Relaxed point defects in Rb3InSb2 (Ibam)

Each is one defect in a periodic cell, named by the atoms that it adds and removes. Nearby atoms may have rearranged, and its site needn't be the most stable one. Unless it was free, the lattice is the bulk crystal's, which may come from another functional.

One Sb vacancy (In8Rb24Sb15, charge +3), relaxed in r2SCAN+rVV10:
47
Lattice="8.6174 0 -7.5294 8.6174 0 7.5294 0 -15.7094 0" pbc="T T T"
Rb 8.606 -7.851 -5.638
In 8.307 -0.234 -5.381
Sb 10.272 -1.476 -3.864
Sb 7.022 -14.084 -3.761
Rb 6.143 -10.48 -3.772
Sb 11.304 -9.391 -3.765
Sb 5.928 -6.355 -3.774
Rb 11.111 -5.194 -3.772
Rb 10.478 -12.851 -3.474
Rb 6.835 -2.971 -3.45
In 8.682 -15.667 -1.867
Rb 4.369 -15.587 -1.868
In 4.31 -7.854 -1.893
Rb 8.62 -7.86 -1.868
In 12.934 -7.866 -1.876
Rb 12.922 -0.054 -1.92
Sb 10.325 -14.18 -0.008
Rb 15.329 -12.973 -0.003
Rb 6.995 -12.829 0.001
Rb 11.109 -10.478 -0.01
Rb 2.405 -10.37 -0.007
Sb 5.876 -9.437 -0.006
Sb 14.565 -9.412 -0.006
Sb 2.696 -6.347 0.006
Sb 11.323 -6.326 0.003
Rb 6.119 -5.214 0.005
Rb 14.773 -5.177 0.009
Rb 1.722 -2.909 -0.001
Rb 10.444 -2.799 0
Sb 7.047 -1.46 0.004
Sb 15.612 -1.486 0.002
In 8.686 -15.662 1.864
Rb 4.377 -15.567 1.869
In 4.309 -7.868 1.893
Rb 8.618 -7.885 1.867
In 12.932 -7.878 1.874
Rb 12.92 -0.031 1.916
Rb 10.481 -12.845 3.465
Rb 6.833 -2.971 3.45
Sb 7.03 -14.083 3.767
Rb 6.149 -10.477 3.783
Sb 11.3 -9.386 3.777
Sb 5.928 -6.355 3.76
Rb 11.108 -5.195 3.761
Sb 10.271 -1.481 3.85
In 8.315 -0.237 5.381
Rb 8.606 -7.823 5.64

One Sb vacancy (In8Rb24Sb15, charge +1), relaxed in r2SCAN+rVV10:
47
Lattice="8.6174 0 -7.5294 8.6174 0 7.5294 0 -15.7094 0" pbc="T T T"
In 8.601 -0.002 -5.947
Rb 8.604 -7.84 -5.62
Sb 10.254 -1.417 -3.968
Sb 7.07 -14.174 -3.932
Rb 6.85 -2.742 -3.862
Rb 6.127 -10.566 -3.783
Sb 11.295 -9.425 -3.776
Sb 5.921 -6.32 -3.756
Rb 11.131 -5.098 -3.782
Rb 10.471 -12.979 -3.538
In 8.637 -0.003 -1.981
Rb 4.351 -15.496 -1.875
In 4.328 -7.873 -1.891
Rb 8.588 -7.888 -1.881
In 12.901 -7.859 -1.903
Rb 12.933 -0.132 -1.9
Sb 10.287 -14.278 -0.004
Rb 7.003 -12.952 -0.004
Rb 15.26 -12.958 -0.003
Rb 11.126 -10.561 -0.01
Rb 2.416 -10.44 -0.004
Sb 5.889 -9.493 -0.004
Sb 14.549 -9.371 -0.005
Sb 2.696 -6.385 0.003
Sb 11.272 -6.348 0.006
Rb 14.701 -5.27 0.006
Rb 6.081 -5.06 0.006
Rb 1.721 -2.903 -0.008
Rb 10.409 -2.711 0.006
Sb 15.476 -1.776 0.004
Sb 7.011 -1.409 -0.001
Rb 4.353 -15.496 1.88
In 4.327 -7.879 1.89
Rb 8.589 -7.914 1.882
In 12.901 -7.87 1.904
Rb 12.934 -0.11 1.899
In 8.634 0 1.976
Rb 10.467 -12.974 3.526
Sb 5.923 -6.32 3.747
Rb 6.13 -10.564 3.794
Sb 11.291 -9.424 3.786
Rb 11.132 -5.096 3.769
Sb 7.079 -14.165 3.932
Rb 6.854 -2.743 3.862
Sb 10.26 -1.408 3.954
Rb 8.606 -7.812 5.624
In 8.608 -15.706 5.946

One Sb vacancy (In8Rb24Sb15, charge -1), relaxed in r2SCAN+rVV10:
47
Lattice="8.6174 0 -7.5294 8.6174 0 7.5294 0 -15.7094 0" pbc="T T T"
In 8.901 -15.452 -5.7
Rb 8.605 -7.86 -5.651
Rb 6.761 -2.607 -3.869
Rb 6.096 -10.644 -3.76
Sb 11.301 -9.417 -3.773
Sb 5.938 -6.313 -3.782
Rb 11.118 -5.127 -3.753
Sb 6.899 -14.159 -3.655
Sb 10.241 -1.631 -3.663
Rb 10.367 -12.986 -3.468
In 4.32 -7.853 -1.896
Rb 8.608 -7.879 -1.888
In 12.961 -7.888 -1.883
In 8.552 -0.053 -1.889
Rb 12.959 -0.054 -1.857
Rb 4.124 -15.633 -1.832
Rb 15.601 -13.141 -0.062
Sb 10.229 -14.231 0.001
Rb 6.881 -12.987 0.012
Rb 2.505 -10.635 0.007
Rb 11.145 -10.619 -0.007
Sb 14.581 -9.488 -0.01
Sb 5.907 -9.421 -0.008
Sb 2.68 -6.358 0.002
Sb 11.312 -6.394 -0.001
Rb 6.102 -5.083 0.004
Rb 14.665 -4.967 0.018
Rb 1.769 -2.762 -0.012
Rb 10.322 -2.777 -0.012
Sb 6.871 -1.51 0.036
Sb 15.748 -1.411 0.007
Rb 4.131 -15.627 1.863
In 4.315 -7.86 1.891
Rb 8.606 -7.898 1.88
In 12.968 -7.9 1.874
In 8.577 -0.048 1.936
Rb 12.975 -0.002 1.85
Rb 10.366 -12.963 3.486
Sb 10.309 -1.689 3.624
Sb 6.897 -14.124 3.667
Rb 11.115 -5.17 3.727
Rb 6.103 -10.62 3.751
Sb 11.299 -9.408 3.778
Sb 5.937 -6.316 3.766
Rb 6.829 -2.638 3.881
Rb 8.604 -7.835 5.649
In 8.947 -15.478 5.683

One In vacancy (In7Rb24Sb16, charge -3), relaxed in r2SCAN+rVV10:
47
Lattice="8.6174 0 -7.5294 8.6174 0 7.5294 0 -15.7094 0" pbc="T T T"
Rb 8.615 -7.87 -5.655
Rb 10.193 -13.334 -4.14
Rb 7.036 -2.383 -4.135
Sb 11.305 -9.481 -3.791
Sb 5.924 -6.226 -3.808
Rb 6.061 -10.624 -3.673
Rb 11.175 -5.083 -3.686
Sb 6.76 -14.072 -3.511
Sb 10.47 -1.635 -3.523
In 8.616 -0.003 -1.959
Rb 12.923 -15.396 -1.886
In 12.926 -7.927 -1.882
In 4.309 -7.768 -1.882
Rb 8.618 -7.835 -1.935
Rb 4.311 -0.33 -1.889
Sb 1.865 -14.073 -0.267
Sb 15.377 -1.635 -0.251
Rb 2.553 -10.623 -0.098
Rb 11.093 -10.644 -0.078
Rb 6.144 -5.066 -0.052
Rb 14.682 -5.083 -0.085
Sb 10.168 -14.104 0.018
Rb 6.642 -13.052 0.034
Sb 14.553 -9.479 0.025
Sb 5.944 -9.324 -0.023
Sb 11.285 -6.385 -0.011
Sb 2.686 -6.229 0.038
Rb 10.588 -2.655 0.033
Sb 7.061 -1.601 0.03
Rb 15.662 -13.331 0.368
Rb 1.578 -2.385 0.366
In 8.616 -15.705 1.882
Rb 12.897 -15.704 1.88
In 4.292 -7.862 1.88
Rb 8.62 -7.879 1.877
In 12.941 -7.861 1.877
Rb 4.337 0 1.883
Sb 7.062 -14.103 3.743
Rb 10.589 -13.05 3.723
Rb 6.646 -2.656 3.726
Sb 10.174 -1.603 3.731
Rb 6.136 -10.645 3.838
Sb 11.292 -9.323 3.784
Sb 5.946 -6.387 3.77
Rb 11.096 -5.064 3.812
Rb 8.614 -7.831 5.706
In 8.618 -0.003 5.715

One In vacancy (In7Rb24Sb16, charge -2, atomic moments summing to 0.4 μB), relaxed in r2SCAN+rVV10:
47
Lattice="8.6174 0 -7.5294 8.6174 0 7.5294 0 -15.7094 0" pbc="T T T"
Rb 8.618 -7.865 -5.647
Rb 10.212 -13.275 -4.095
Rb 7.022 -2.441 -4.093
Sb 11.298 -9.481 -3.791
Sb 5.933 -6.227 -3.805
Rb 6.072 -10.61 -3.683
Rb 11.165 -5.096 -3.694
Sb 6.763 -14.135 -3.55
Sb 10.467 -1.578 -3.557
Rb 12.924 -15.325 -1.885
In 12.925 -7.925 -1.885
In 4.311 -7.769 -1.884
Rb 8.617 -7.834 -1.938
Rb 4.309 -0.406 -1.887
In 8.617 -0.004 -1.947
Sb 1.859 -14.132 -0.225
Sb 15.382 -1.575 -0.212
Rb 2.54 -10.608 -0.088
Rb 11.086 -10.608 -0.063
Rb 14.69 -5.096 -0.075
Sb 10.151 -14.103 0.011
Rb 6.643 -13.037 0.022
Sb 14.547 -9.481 0.024
Sb 5.937 -9.327 -0.023
Sb 11.294 -6.382 -0.013
Sb 2.686 -6.23 0.037
Rb 6.155 -5.101 -0.036
Rb 10.59 -2.668 0.02
Sb 7.081 -1.608 0.022
Rb 15.646 -13.273 0.318
Rb 1.591 -2.44 0.322
Rb 4.39 -15.707 1.882
In 8.614 -15.705 1.881
Rb 12.842 -15.706 1.878
In 4.285 -7.861 1.882
Rb 8.618 -7.88 1.882
In 12.948 -7.86 1.881
Sb 7.079 -14.099 3.749
Rb 10.59 -13.034 3.733
Rb 6.64 -2.669 3.738
Sb 10.153 -1.607 3.735
Rb 6.148 -10.613 3.824
Sb 11.299 -9.329 3.787
Sb 5.941 -6.381 3.772
Rb 11.082 -5.099 3.799
Rb 8.619 -7.833 5.697
In 8.618 -0.003 5.704

One interstitial Sb atom (In8Rb24Sb17, charge +1), relaxed in r2SCAN+rVV10:
49
Lattice="8.6174 0 -7.5294 8.6174 0 7.5294 0 -15.7094 0" pbc="T T T"
Rb 8.587 -8.098 -5.687
In 8.601 -0.261 -5.678
Sb 8.676 -12.552 -5.629
Rb 6.045 -10.575 -3.895
Sb 7.169 -14.185 -3.787
Sb 11.34 -9.401 -3.76
Sb 5.918 -6.379 -3.808
Rb 11.024 -5.241 -3.836
Sb 10.267 -1.634 -3.831
Rb 6.816 -2.848 -3.682
Rb 11.197 -13.002 -3.294
In 8.822 -15.701 -1.887
Rb 4.281 -15.387 -1.916
In 4.282 -7.884 -1.908
Rb 8.605 -7.874 -1.922
In 12.882 -7.817 -1.907
Rb 12.907 -0.394 -1.906
Rb 14.789 -12.989 -0.468
Rb 1.756 -2.841 -0.153
Rb 6.982 -12.895 -0.05
Sb 14.447 -9.395 -0.074
Sb 6.991 -1.43 -0.13
Sb 1.42 -14.207 -0.047
Rb 2.524 -10.578 0.048
Rb 10.962 -10.462 0.038
Sb 5.936 -9.399 -0.033
Sb 2.648 -6.368 -0.022
Sb 11.259 -6.277 -0.007
Rb 14.75 -5.232 0.001
Rb 6.08 -5.139 -0.035
Sb 15.545 -1.637 0.007
Sb 10.385 -14.209 0.064
Rb 10.386 -2.777 0.078
Rb 4.195 -0.02 1.731
In 8.584 -15.688 1.847
In 12.867 -7.863 1.848
In 4.304 -7.861 1.86
Rb 8.586 -7.766 1.866
Rb 12.986 -0.011 1.965
Sb 6.791 -14.196 3.635
Rb 6.797 -2.79 3.622
Rb 10.212 -12.907 3.735
Rb 6.213 -10.445 3.678
Sb 5.894 -6.277 3.732
Rb 11.12 -5.123 3.746
Sb 11.252 -9.411 3.75
Sb 10.195 -1.415 3.823
In 8.359 -15.702 5.576
Rb 8.575 -7.863 5.638

One interstitial Sb atom (In8Rb24Sb17, charge +3, atomic moments summing to 0.9 μB), relaxed in r2SCAN+rVV10:
49
Lattice="8.6174 0 -7.5294 8.6174 0 7.5294 0 -15.7094 0" pbc="T T T"
Rb 8.616 -7.383 -5.659
In 8.616 -0.186 -5.647
Rb 6.938 -10.51 -4.157
Sb 7.169 -14.165 -3.833
Sb 10.266 -1.627 -3.765
Rb 10.682 -13.095 -3.704
Sb 11.103 -9.35 -3.699
Sb 5.953 -6.192 -3.74
Rb 11.178 -5.094 -3.704
Rb 6.764 -2.642 -3.659
In 8.785 -15.68 -1.896
Rb 4.309 -15.271 -1.881
Sb 4.327 -11.195 -1.901
In 12.921 -7.9 -1.885
In 4.31 -7.558 -1.887
Rb 12.926 -0.148 -1.879
Rb 8.522 -7.77 -1.756
Rb 15.167 -13.09 -0.06
Sb 5.686 -9.461 -0.09
Sb 14.747 -9.347 -0.079
Rb 14.671 -5.095 -0.067
Rb 1.851 -2.64 -0.102
Sb 7.012 -1.376 -0.067
Sb 10.327 -14.146 0.025
Rb 6.955 -12.992 -0.015
Rb 11.331 -10.654 -0.007
Sb 2.664 -6.19 -0.041
Rb 10.4 -2.784 -0.002
Sb 15.583 -1.631 0.007
Sb 1.441 -14.167 0.069
Sb 11.304 -6.532 0.15
Rb 6.102 -4.955 0.132
Rb 1.716 -10.515 0.366
Rb 4.276 -0.02 1.835
In 8.612 -15.618 1.884
Rb 8.616 -8.401 1.878
In 4.032 -7.883 1.875
In 13.201 -7.882 1.874
Rb 12.955 -0.02 1.936
Sb 5.918 -6.535 3.608
Rb 11.141 -4.949 3.626
Sb 6.902 -14.143 3.746
Rb 10.288 -12.996 3.784
Rb 5.897 -10.65 3.767
Sb 11.553 -9.463 3.845
Rb 6.827 -2.781 3.768
Sb 10.217 -1.374 3.833
Rb 8.719 -7.767 5.514
In 8.441 -15.681 5.664

One interstitial Sb atom (In8Rb24Sb17, charge -1), loosely relaxed in r2SCAN+rVV10:
49
Lattice="8.6174 0 -7.5294 8.6174 0 7.5294 0 -15.7094 0" pbc="T T T"
Rb 8.809 -8.113 -5.774
In 8.469 -0.009 -5.686
Rb 10.072 -12.675 -4.104
Rb 6.319 -10.662 -4.103
Sb 6.139 -6.266 -3.854
Rb 11.251 -5.165 -3.895
Sb 10.116 -1.618 -3.882
Sb 6.846 -14.281 -3.751
Sb 11.528 -9.343 -3.791
Rb 6.687 -2.688 -3.735
Rb 8.852 -7.681 -2.017
Rb 12.765 -0.233 -2.009
Rb 4.107 -15.602 -1.855
In 4.604 -7.849 -1.944
In 13.049 -7.773 -1.903
In 8.585 -0.013 -1.935
Sb 10.269 -14.248 -0.019
Sb 1.374 -14.028 -0.038
Rb 14.487 -13.504 -0.003
Rb 6.892 -12.945 -0.028
Sb 17.013 -11.389 -0.025
Rb 3.15 -10.639 -0.047
Rb 11.033 -10.506 -0.041
Sb 14.47 -9.463 -0.038
Sb 6.357 -9.253 -0.038
Sb 2.928 -6.36 -0.03
Sb 11.434 -6.188 -0.017
Rb 14.944 -5.212 -0.027
Rb 6.327 -5.116 -0.019
Rb 1.664 -2.868 -0.03
Rb 10.291 -2.763 -0.028
Sb 15.492 -1.6 -0.016
Sb 6.9 -1.461 -0.027
Rb 4.108 -15.603 1.793
In 13.053 -7.788 1.846
In 4.605 -7.857 1.877
In 8.577 -0.016 1.887
Rb 8.86 -7.733 1.964
Rb 12.762 -0.23 1.977
Sb 6.825 -14.296 3.704
Sb 11.54 -9.363 3.737
Rb 6.667 -2.685 3.682
Sb 6.141 -6.267 3.781
Rb 11.248 -5.17 3.817
Sb 10.104 -1.626 3.827
Rb 10.044 -12.677 4.026
Rb 6.292 -10.685 4.057
In 8.457 -0.018 5.635
Rb 8.808 -8.081 5.698

One interstitial Sb atom (In8Rb24Sb17, charge -3), relaxed in r2SCAN+rVV10:
49
Lattice="8.6174 0 -7.5294 8.6174 0 7.5294 0 -15.7094 0" pbc="T T T"
In 8.746 -0.285 -5.717
Rb 8.55 -8.077 -5.63
Sb 10.7 -1.806 -4.206
Sb 6.863 -14.582 -4.066
Sb 5.906 -6.307 -3.796
Rb 11.084 -5.248 -3.822
Rb 10.187 -13.308 -3.748
Sb 11.238 -9.46 -3.715
Rb 6.128 -10.879 -3.619
Rb 7.174 -2.628 -3.6
Rb 12.961 -0.021 -2.059
In 4.281 -7.895 -1.928
Rb 8.65 -7.691 -1.898
In 12.891 -7.885 -1.841
Rb 4.156 -0.408 -1.792
In 7.505 -14.754 -1.279
Sb 5.435 -12.907 -0.821
Rb 10.358 -2.514 -0.5
Rb 1.78 -2.914 -0.165
Sb 10.216 -14.33 -0.07
Rb 11.166 -10.711 -0.051
Sb 15.533 -1.762 -0.105
Sb 1.533 -14.242 -0.011
Sb 14.505 -9.51 -0.004
Sb 2.531 -6.492 -0.035
Sb 11.365 -6.232 -0.002
Rb 14.86 -5.237 0.005
Rb 5.894 -5.066 0.035
Rb 15.347 -13.202 0.066
Rb 2.819 -10.803 0.067
Sb 6.049 -9.035 0.056
Sb 6.964 -1.665 0.064
Rb 7.946 -11.92 1.216
Rb 4.526 -15.261 1.676
Rb 12.774 -0.436 1.774
In 12.931 -7.9 1.859
In 4.274 -7.838 1.918
Rb 8.682 -7.596 1.926
In 8.597 -0.084 1.909
Sb 11.293 -9.477 3.663
Rb 11.122 -5.142 3.667
Rb 6.493 -2.705 3.694
Sb 5.911 -6.386 3.836
Sb 10.096 -1.73 3.764
Sb 7.18 -14.134 3.876
Rb 5.929 -10.668 3.88
Rb 10.934 -13.228 4.051
Rb 8.601 -8.136 5.61
In 8.587 -0.128 5.708

One interstitial Sb atom (In8Rb24Sb17, charge +2, atomic moments summing to 0.5 μB), relaxed in r2SCAN+rVV10:
49
Lattice="8.6174 0 -7.5294 8.6174 0 7.5294 0 -15.7094 0" pbc="T T T"
Rb 8.619 -7.373 -5.659
In 8.617 -0.056 -5.645
Rb 6.939 -10.508 -4.149
Sb 7.089 -14.117 -3.813
Sb 10.225 -1.579 -3.755
Rb 10.578 -13.102 -3.729
Sb 11.093 -9.338 -3.697
Sb 5.949 -6.188 -3.743
Rb 11.199 -5.052 -3.719
Rb 6.724 -2.599 -3.698
In 8.649 -15.679 -1.895
Rb 4.302 -15.398 -1.878
Sb 4.335 -11.215 -1.905
In 12.923 -7.891 -1.887
In 4.311 -7.573 -1.887
Rb 12.922 -0.117 -1.876
Rb 8.514 -7.762 -1.755
Sb 5.691 -9.463 -0.083
Sb 14.759 -9.332 -0.085
Rb 1.891 -2.598 -0.063
Sb 10.271 -14.161 0.004
Rb 15.266 -13.095 -0.038
Rb 6.883 -13.037 0.004
Rb 11.363 -10.686 -0.021
Sb 2.672 -6.183 -0.038
Rb 14.648 -5.052 -0.047
Rb 10.368 -2.753 0.001
Sb 15.624 -1.578 0
Sb 6.975 -1.451 -0.017
Sb 1.524 -14.119 0.053
Rb 6.13 -4.993 0.131
Sb 11.3 -6.533 0.15
Rb 1.729 -10.504 0.347
Rb 4.278 -15.697 1.868
In 8.609 -15.679 1.886
Rb 12.948 -15.698 1.901
Rb 8.617 -8.472 1.879
In 4.044 -7.894 1.871
In 13.191 -7.895 1.879
Sb 5.93 -6.536 3.605
Rb 11.12 -4.985 3.626
Sb 6.951 -14.159 3.767
Rb 10.348 -13.038 3.766
Rb 5.866 -10.688 3.777
Sb 11.551 -9.467 3.839
Rb 6.853 -2.749 3.77
Sb 10.249 -1.451 3.785
Rb 8.724 -7.753 5.509
In 8.578 -15.675 5.665

One interstitial Sb atom (In8Rb24Sb17, charge -2, atomic moments summing to 0.5 μB), loosely relaxed in r2SCAN+rVV10:
49
Lattice="8.6174 0 -7.5294 8.6174 0 7.5294 0 -15.7094 0" pbc="T T T"
Rb 8.546 -7.976 -5.666
In 8.754 -0.282 -5.637
Sb 10.683 -1.808 -4.149
Sb 6.877 -14.484 -4.002
Rb 11.084 -5.28 -3.874
Sb 11.21 -9.463 -3.76
Sb 5.878 -6.352 -3.795
Rb 10.249 -13.287 -3.736
Rb 6.078 -10.895 -3.724
Rb 7.133 -2.627 -3.568
In 4.255 -7.987 -1.981
Rb 12.978 -0.077 -2.019
Rb 8.559 -7.865 -1.906
In 12.909 -7.896 -1.921
Rb 4.214 -0.167 -1.783
In 7.543 -14.574 -1.203
Sb 5.512 -12.518 -0.495
Rb 10.32 -2.534 -0.465
Rb 11.255 -10.713 -0.14
Sb 5.934 -9.518 -0.058
Sb 14.555 -9.475 -0.063
Sb 2.588 -6.527 -0.093
Sb 11.32 -6.321 -0.058
Rb 1.852 -2.903 -0.128
Sb 1.526 -14.254 0.042
Sb 10.266 -14.314 -0.047
Rb 15.358 -13.195 0.044
Rb 14.783 -5.212 -0.009
Rb 5.873 -5.019 0.026
Sb 15.581 -1.738 -0.029
Rb 2.469 -10.736 0.057
Sb 6.932 -1.537 0.07
Rb 8.287 -11.887 1.501
Rb 4.519 -15.204 1.745
In 4.28 -7.964 1.833
In 12.919 -7.932 1.821
Rb 8.592 -7.772 1.785
Rb 12.809 -0.355 1.786
In 8.639 -0.075 1.931
Sb 11.251 -9.529 3.598
Rb 11.078 -5.173 3.629
Sb 5.918 -6.416 3.711
Rb 6.562 -2.71 3.695
Rb 5.852 -10.765 3.8
Sb 10.169 -1.701 3.785
Sb 7.198 -14.18 3.918
Rb 10.894 -13.22 4.109
Rb 8.592 -8.051 5.527
In 8.621 -0.158 5.737

One interstitial Rb atom (In8Rb25Sb16, charge +1), relaxed in r2SCAN+rVV10:
49
Lattice="8.6174 0 -7.5294 8.6174 0 7.5294 0 -15.7094 0" pbc="T T T"
Rb 8.616 -7.89 -5.676
In 8.576 -0.026 -5.624
Sb 11.279 -9.323 -3.754
Sb 5.922 -6.377 -3.786
Rb 11.127 -5.13 -3.764
Sb 10.248 -1.539 -3.795
Sb 6.897 -14.263 -3.711
Rb 10.308 -12.953 -3.737
Rb 6.193 -10.572 -3.666
Rb 6.84 -2.787 -3.711
Rb 12.999 -0.014 -1.986
In 4.308 -7.861 -1.857
In 12.973 -7.861 -1.865
Rb 8.644 -7.74 -1.866
In 8.617 -0.056 -1.879
Rb 4.24 -15.699 -1.768
Rb 11.066 -10.567 -0.08
Sb 15.648 -1.542 -0.051
Sb 10.344 -14.268 -0.047
Rb 6.945 -12.952 -0.012
Sb 14.586 -9.5 -0.04
Sb 6.014 -9.324 0.02
Sb 11.351 -6.367 0.05
Sb 2.728 -6.279 0.015
Rb 6.16 -5.129 0.022
Rb 10.385 -2.798 -0.038
Rb 1.828 -2.721 0.005
Sb 6.98 -1.525 0.041
Sb 1.52 -14.072 0.073
Rb 14.731 -5.116 0.059
Rb 2.751 -10.579 0.238
Rb 14.943 -13.247 0.318
Rb 4.308 -15.562 1.888
In 12.939 -7.954 1.897
Rb 8.67 -7.867 1.937
In 4.336 -7.774 1.896
Rb 12.928 -0.415 1.887
In 8.662 -0.026 1.87
Rb 10.898 -13.227 3.449
Rb 5.926 -10.571 3.55
Sb 7.107 -14.074 3.714
Rb 11.169 -5.11 3.744
Sb 11.303 -9.494 3.848
Sb 5.934 -6.282 3.789
Rb 6.797 -2.714 3.776
Sb 10.212 -1.547 3.825
In 8.626 -15.634 5.654
Rb 8.631 -11.448 5.668
Rb 8.635 -7.592 5.673

One interstitial In atom (In9Rb24Sb16, charge +3), loosely relaxed in r2SCAN+rVV10:
49
Lattice="8.6174 0 -7.5294 8.6174 0 7.5294 0 -15.7094 0" pbc="T T T"
In 8.387 -15.638 -5.673
Rb 8.599 -7.906 -5.686
Sb 10.239 -1.303 -3.938
Rb 10.204 -12.865 -3.758
Sb 11.268 -9.333 -3.772
Sb 5.869 -6.401 -3.776
Rb 11.165 -5.036 -3.808
Sb 6.8 -14.226 -3.714
Rb 6.232 -10.527 -3.655
Rb 6.899 -2.815 -3.728
Rb 13.011 -0.009 -2.055
In 8.617 -15.663 -1.892
In 12.948 -7.897 -1.902
Rb 8.618 -7.734 -1.875
In 4.252 -7.899 -1.844
Rb 4.215 0.001 -1.715
Sb 10.429 -14.231 -0.064
Sb 1.393 -13.875 -0.075
Rb 10.989 -10.532 -0.106
Rb 14.8 -5.156 -0.061
Sb 15.621 -1.556 -0.087
Rb 7.025 -12.865 -0.019
Sb 14.541 -9.538 -0.041
Sb 5.965 -9.33 0.004
Sb 11.355 -6.382 0.027
Sb 2.662 -6.326 -0.007
Rb 6.066 -5.042 0.043
Rb 10.33 -2.802 -0.012
Rb 1.796 -2.773 0.059
Rb 2.587 -10.463 0.167
Sb 6.993 -1.304 0.15
Rb 14.672 -13.165 0.287
In 8.836 -15.633 1.9
Rb 4.315 -15.098 1.883
Rb 8.628 -7.886 1.92
In 12.937 -7.884 1.871
In 4.318 -7.793 1.887
Rb 12.929 -0.498 1.875
Rb 11.231 -13.169 3.425
Rb 6.014 -10.437 3.622
Rb 6.818 -2.77 3.698
Sb 11.3 -9.55 3.816
Sb 5.943 -6.32 3.797
Rb 11.06 -5.156 3.82
Sb 10.231 -1.548 3.842
Sb 7.243 -13.888 3.854
In 8.691 -12.023 5.608
Rb 8.616 -7.926 5.661
In 8.629 -0.011 5.653

One interstitial In atom (In9Rb24Sb16, charge +1), relaxed in r2SCAN+rVV10:
49
Lattice="8.6174 0 -7.5294 8.6174 0 7.5294 0 -15.7094 0" pbc="T T T"
In 8.508 -15.666 -5.678
Rb 8.577 -7.869 -5.692
Sb 10.264 -1.394 -3.865
Rb 10.249 -12.876 -3.761
Sb 11.261 -9.325 -3.761
Sb 5.899 -6.291 -3.79
Rb 11.151 -5.09 -3.768
Rb 6.883 -2.761 -3.751
Sb 6.855 -14.248 -3.728
Rb 6.224 -10.511 -3.712
Rb 13.024 -15.677 -2.009
In 8.617 -15.701 -1.885
In 4.302 -7.865 -1.908
In 12.933 -7.867 -1.856
Rb 8.616 -7.707 -1.88
Rb 4.213 -15.679 -1.752
Rb 11.009 -10.504 -0.054
Sb 15.631 -1.552 -0.07
Sb 10.377 -14.242 -0.043
Sb 1.443 -13.94 -0.036
Rb 6.985 -12.876 -0.004
Sb 14.506 -9.51 0.005
Sb 5.977 -9.326 -0.006
Sb 2.665 -6.334 -0.026
Sb 11.335 -6.295 0.025
Rb 14.787 -5.171 -0.022
Rb 6.09 -5.09 -0.003
Rb 1.813 -2.774 0.027
Rb 10.355 -2.765 -0.026
Rb 2.593 -10.451 0.115
Sb 6.976 -1.391 0.1
Rb 14.787 -13.142 0.33
In 8.731 -15.665 1.912
Rb 4.31 -15.261 1.882
Rb 8.658 -7.868 1.918
In 12.928 -7.899 1.883
In 4.311 -7.801 1.879
Rb 12.925 -0.449 1.882
Rb 11.059 -13.136 3.434
Rb 6.025 -10.461 3.654
Rb 6.802 -2.766 3.736
Sb 7.179 -13.943 3.8
Sb 11.347 -9.507 3.758
Sb 5.951 -6.337 3.79
Rb 11.07 -5.169 3.778
Sb 10.22 -1.553 3.833
In 8.619 -15.687 5.648
Rb 8.621 -8.018 5.648
In 8.619 -11.897 5.654

One interstitial In atom (In9Rb24Sb16, charge +2, atomic moments summing to 0.5 μB), relaxed in r2SCAN+rVV10:
49
Lattice="8.6174 0 -7.5294 8.6174 0 7.5294 0 -15.7094 0" pbc="T T T"
In 8.452 -15.65 -5.68
Rb 8.589 -7.871 -5.678
Sb 10.254 -1.346 -3.902
Rb 10.226 -12.879 -3.756
Sb 11.254 -9.337 -3.761
Sb 5.889 -6.315 -3.784
Rb 11.153 -5.065 -3.781
Sb 6.826 -14.238 -3.728
Rb 6.245 -10.511 -3.683
Rb 6.887 -2.778 -3.739
Rb 13.021 -0.001 -2.034
In 8.617 -15.682 -1.89
In 4.302 -7.878 -1.885
In 12.907 -7.872 -1.871
Rb 8.617 -7.711 -1.88
Rb 4.216 -0.002 -1.739
Sb 10.407 -14.239 -0.053
Sb 1.423 -13.921 -0.069
Rb 10.98 -10.509 -0.076
Sb 15.632 -1.56 -0.078
Rb 7.009 -12.875 -0.012
Sb 14.483 -9.509 0.007
Sb 5.972 -9.332 0.004
Sb 2.669 -6.345 -0.021
Sb 11.324 -6.311 0.027
Rb 14.792 -5.161 -0.041
Rb 6.084 -5.07 0.015
Rb 1.809 -2.777 0.048
Rb 10.342 -2.772 -0.025
Rb 2.592 -10.458 0.141
Sb 6.985 -1.343 0.126
Rb 14.735 -13.145 0.298
In 8.787 -15.647 1.908
Rb 4.311 -15.175 1.882
Rb 8.64 -7.869 1.925
In 12.92 -7.852 1.882
In 4.31 -7.809 1.89
Rb 12.93 -0.484 1.873
Rb 11.178 -13.164 3.421
Rb 6.022 -10.458 3.651
Rb 6.808 -2.776 3.712
Sb 7.213 -13.922 3.826
Sb 11.348 -9.529 3.768
Sb 5.942 -6.343 3.804
Rb 11.06 -5.159 3.805
Sb 10.229 -1.557 3.834
In 8.648 -11.971 5.63
In 8.625 -0.004 5.644
Rb 8.621 -7.996 5.653
